Relaxed structures: R-3m TlErS2(0001) on Fm-3m CaF2(111)

2 cells of TlErS2(0001) on 2 of CaF2(111), with [11-20] along [10-1]; the film is strained by −2.7% and −2.7% in the plane and +2.2% along its normal. The learned potential PET-MAD placed the film on the substrate, for up to three pairs of terminations. DFT then relaxed up to 6 Å on each side of the interface, with the rest of the substrate held and the rest of the film rigid, and the same atoms of each slab alone.

The interface (12 Ca, 6 Er, 24 F, 12 S and 6 Tl atoms), relaxed in r2SCAN+rVV10:
60
Lattice="3.8374 0 0 0 6.6465 0 0 0 56" pbc="T T F"
F 0.004 0.002 7.06
F 1.923 3.325 7.06
Ca 1.921 1.106 7.869
Ca 0.002 4.429 7.869
F 0.004 2.216 8.659
F 1.923 5.539 8.659
F 1.919 1.107 10.201
F 0 4.431 10.201
Ca 3.834 2.215 10.985
Ca 1.915 5.538 10.985
F 1.919 3.322 11.774
F 0 6.645 11.774
F 0 2.216 13.345
F 1.919 5.539 13.345
Ca 0 0 14.128
Ca 1.919 3.323 14.128
F 1.919 1.108 14.911
F 0 4.431 14.911
F 0 0 16.478
F 1.919 3.323 16.478
Ca 1.919 1.108 17.261
Ca 0 4.431 17.261
F 0 2.216 18.045
F 1.919 5.539 18.045
F 1.919 1.107 19.612
F 0 4.429 19.612
Ca 0.001 2.215 20.392
Ca 1.919 5.536 20.392
F 1.919 3.322 21.184
F 0 6.644 21.179
F 0 2.212 22.726
F 1.919 5.535 22.729
Ca 0 0.001 23.506
Ca 1.919 3.315 23.522
F 1.919 1.107 24.304
F 0 4.423 24.313
Tl 1.92 5.596 26.814
S 1.92 1.067 28.707
S 0.001 4.408 28.666
Er 1.92 3.272 30.198
Er 0.001 6.623 30.223
S 0.001 2.2 31.732
S 1.92 5.483 31.74
Tl 1.921 1.07 34.02
Tl 0.002 4.393 34.02
S 1.917 3.282 36.316
S 3.836 6.605 36.316
Er 3.837 2.176 37.841
Er 1.918 5.499 37.841
S 1.917 1.068 39.369
S 3.836 4.391 39.369
Tl 1.921 3.285 41.654
Tl 0.002 6.608 41.654
S 3.834 2.154 43.931
S 1.915 5.53 43.921
Er 1.915 1.086 45.512
Er 3.834 4.38 45.466
S 1.915 3.301 47.023
S 3.833 6.592 47.075
Tl 1.915 5.406 48.955

The strained slab of R-3m TlErS2(0001) alone (6 Er, 12 S and 6 Tl atoms), relaxed in r2SCAN+rVV10:
24
Lattice="3.8374 0 0 0 6.6465 0 0 0 35.84" pbc="T T F"
Tl 1.921 5.583 6.907
S 1.92 1.051 8.819
S 0.002 4.397 8.774
Er 1.921 3.26 10.306
Er 0.002 6.609 10.331
S 0.002 2.188 11.834
S 1.921 5.469 11.845
Tl 1.921 1.06 14.103
Tl 0.003 4.383 14.103
S 1.918 3.272 16.4
S 3.836 6.596 16.4
Er 0 2.166 17.925
Er 1.919 5.489 17.925
S 1.918 1.058 19.453
S 3.836 4.381 19.453
Tl 1.921 3.275 21.738
Tl 0.003 6.598 21.738
S 3.834 2.144 24.015
S 1.915 5.52 24.005
Er 1.916 1.076 25.596
Er 3.835 4.37 25.55
S 1.916 3.291 27.107
S 3.834 6.582 27.159
Tl 1.916 5.396 29.039
